Ag4Au2TaNbSe3S5 (Pm)

This crystal was derived from Ag6TaNbS8 (P-4m2; itself a constructed crystal) by replacing 33.3% of the Ag by Au in an ordered pattern, then replacing 37.5% of the S by Se in an ordered pattern.

How was it computed?
We optimised the atoms and lattice with plane-wave r2SCAN in our DFT code, keeping the symmetry. We then ran the hybrid HSE06 (VASP) on the result. For comparison we relaxed it with PBEsol (our DFT code).

Computing times, on virtual CPUs of a shared AMD EPYC server
Method | k-points | One run
r2SCAN (our DFT code) | 3×3×4 | 74 s on 2 CPUs
PBEsol (our DFT code) | 3×3×4 | 70 s on 1 CPU
r2SCAN+SOC (our DFT code) | 3×3×4 | 75 s on 6 CPUs
mTASK (VASP) | 3×3×4 | not given
HSE06 (VASP) | 2×2×2 | not given
DD-RSH-CAM (our DFT code) | 2×2×2 | 73 s on 2 CPUs
PBEsol+DMFT (w2dynamics) | 6×4×4 | not given
One run is the wall time to compute the 16-atom cell from scratch, at fixed geometry with those k-points, plus any analysis of its bands, orbitals and charges, which differs between methods. One run of DD-RSH-CAM (our DFT code) leaves out the run for its permittivity. DMFT's k-points and times are for primitive cells, which can have fewer atoms, and one run covers its bands and all the iterations of its loop.

The formation energy's elemental references include the S8 molecule.

Where are the atoms?
Monoclinic, Pm (No. 6), with a = 5.926 Å, b = 8.851 Å, c = 8.523 Å, β = 90.9°
Se 1a (0.736, 0, 0.758), 1a (0.745, 0, 0.243), 1b (0.736, 1/2, 0.741)
S 2c (0.275, 0.216, 0.999), 2c (0.269, 0.284, 0.496), 1b (0.715, 1/2, 0.275)
Nb 1a (0.502, 0, 0.000)
Au 1a (0.001, 0, 0.001), 1b (0.993, 1/2, 0.495)
Ag 2c (0.493, 0.249, 0.750), 2c (0.502, 0.249, 0.249)
Ta 1b (0.495, 1/2, 0.499)

What does the calculation predict?
Property | Method and value
Band gap (eV) | r2SCAN gives 1.45, HSE06 gives 2.14, PBEsol gives 1.11
Formation energy (eV/atom) | r2SCAN gives −0.506, PBEsol gives −0.416
Volume per atom (Å³) | r2SCAN gives 27.93, PBEsol gives 26.52
Bulk modulus (GPa) | PBEsol gives 31

In r2SCAN the gap is indirect. The hybrid DD-RSH-CAM in our DFT code disagrees on the band gap, giving 2.73 eV. Dynamical mean-field theory (PBEsol+DMFT in w2dynamics; U = 3 eV and J = 0.48 eV on Nb d; a static U of 3 eV on S p and 3 eV on Se p) describes the paramagnet at 600 K. Such results depend on U and J, and a gap is typically 0.6 eV off. The paramagnet is an insulator, whose states are 1% Nb d just below the gap and 52% just above. It has a gap of about 1.4 eV and no large unscreened d moment.

What is known of its stability?
At 0 K, r2SCAN finds a vibration that is very soft or unstable. Its r2SCAN energy of mixing from Ag4Au2TaNbS8 and Ag4Au2TaNbSe8 in the P-4m2 structure is −4 meV/atom.